Relaxed crystal structures

LaRu2RhB2 (Cmmm), relaxed in r2SCAN:
{"group": "Cmmm", "cell": {"a": 5.637, "b": 9.581, "c": 3.011}, "sites": [["La", "2a", 0, 0, 0], ["Rh", "2c", 0.5, 0, 0.5], ["Ru", "4f", 0.25, 0.25, 0.5], ["B", "4i", 0, 0.3272, 0]]}

SrRuIr2B2 (Cmmm), relaxed in r2SCAN:
{"group": "Cmmm", "cell": {"a": 5.637, "b": 9.88, "c": 2.938}, "sites": [["Sr", "2a", 0, 0, 0], ["Ru", "2c", 0.5, 0, 0.5], ["Ir", "4f", 0.25, 0.25, 0.5], ["B", "4i", 0, 0.3369, 0]]}

SrRuIr2B2 (Cmmm), no spin, relaxed in r2SCAN:
{"group": "Cmmm", "cell": {"a": 5.627, "b": 9.876, "c": 2.942}, "sites": [["Sr", "2a", 0, 0, 0], ["Ru", "2c", 0.5, 0, 0.5], ["Ir", "4f", 0.25, 0.25, 0.5], ["B", "4i", 0, 0.3373, 0]]}

KIr3B2 (P6/mmm), no spin, relaxed in r2SCAN:
{"group": "P6/mmm", "cell": {"a": 5.744, "c": 2.847}, "sites": [["K", "1a", 0, 0, 0], ["Ir", "3g", 0.5, 0, 0.5], ["B", "2c", "1/3", "2/3", 0]]}

LaOs2RhB2 (Cmmm), relaxed in r2SCAN:
{"group": "Cmmm", "cell": {"a": 5.658, "b": 9.694, "c": 3.01}, "sites": [["La", "2a", 0, 0, 0], ["Rh", "2c", 0.5, 0, 0.5], ["Os", "4f", 0.25, 0.25, 0.5], ["B", "4i", 0, 0.3266, 0]]}

YOs2RhB2 (Cmmm), no spin, relaxed in r2SCAN:
{"group": "Cmmm", "cell": {"a": 5.566, "b": 9.466, "c": 3.019}, "sites": [["Y", "2a", 0, 0, 0], ["Rh", "2c", 0.5, 0, 0.5], ["Os", "4f", 0.25, 0.25, 0.5], ["B", "4i", 0, 0.3268, 0]]}
